Relaxed structures: I41/amd Sn(100) on Fm-3m CoSi2(111)

2 cells of Sn(100) on 3 of CoSi2(111), with [01-1] along [1-21]; the film is strained by +2.1% and −3.5% in the plane and +1.4% along its normal. The learned potential PET-MAD placed the film on the substrate, for up to three pairs of terminations. DFT then relaxed up to 6 Å on each side of the interface, with the rest of the substrate held and the rest of the film rigid, and the same atoms of each slab alone.

The interface (Co12Si24Sn16), relaxed in r2SCAN+rVV10:
52
Lattice="0 6.5009 0 -5.6299 -3.2504 0 0 0 35.84" pbc="T T F"
Si -1.882 -1.083 7.048
Si -3.759 2.168 7.048
Si -0.005 2.168 7.048
Co -3.757 -0.002 7.666
Co -0.004 -0.002 7.666
Co -1.881 3.248 7.666
Si -3.757 -2.167 8.443
Si -1.88 1.083 8.443
Si -0.004 4.333 8.443
Si -3.756 0.002 9.966
Si -0.003 0.002 9.966
Si -1.879 3.252 9.966
Co -3.76 -2.167 10.739
Co -1.883 1.084 10.739
Co -0.007 4.334 10.739
Si -1.88 -1.083 11.506
Si -3.757 2.168 11.506
Si -0.004 2.168 11.506
Si -3.773 -2.16 13.042
Si -1.895 1.089 13.04
Si -0.018 4.343 13.04
Co -1.9 -1.079 13.801
Co -3.77 2.175 13.799
Co -0.02 2.177 13.798
Si -3.773 0.009 14.563
Si -0.022 0.006 14.555
Si -1.897 3.257 14.568
Si -1.918 -1.092 16.065
Si -3.77 2.193 16.061
Si -0.004 2.162 16.061
Co -3.772 0.009 16.889
Co -0.027 0 16.868
Co -1.891 3.252 16.9
Si -1.898 1.083 17.444
Si -0.019 4.338 17.437
Si -3.78 -2.165 17.528
Sn -0.331 -0.175 19.537
Sn -3.811 0.694 19.572
Sn -1.273 2.876 19.573
Sn -3.486 4.477 20.382
Sn -3.682 1.055 22.896
Sn -1.004 2.706 22.91
Sn -1.3 5.666 22.882
Sn -4.377 -2.506 23.067
Sn -4.052 0.899 25.925
Sn -1.237 2.525 25.925
Sn -3.746 4.328 25.926
Sn -0.931 5.953 25.926
Sn -3.792 1.053 28.889
Sn -0.977 2.678 28.889
Sn -4.002 4.181 28.892
Sn -1.187 5.806 28.892

The strained slab of I41/amd Sn(100) alone (Sn16), relaxed in r2SCAN+rVV10:
16
Lattice="0 6.5009 0 -5.6299 -3.2504 0 0 0 22.4" pbc="T T F"
Sn -3.981 -2.277 6.739
Sn -1.173 -0.652 6.738
Sn -3.941 0.981 6.738
Sn -1.119 2.599 6.739
Sn -3.907 1.025 9.7
Sn -1.097 2.659 9.701
Sn -4.018 4.17 9.701
Sn -1.194 5.799 9.701
Sn -3.808 -2.188 12.684
Sn -0.993 -0.563 12.684
Sn -4.114 0.885 12.683
Sn -1.299 2.51 12.683
Sn -3.854 1.038 15.647
Sn -1.039 2.663 15.647
Sn -4.064 -2.335 15.65
Sn -1.249 -0.71 15.65
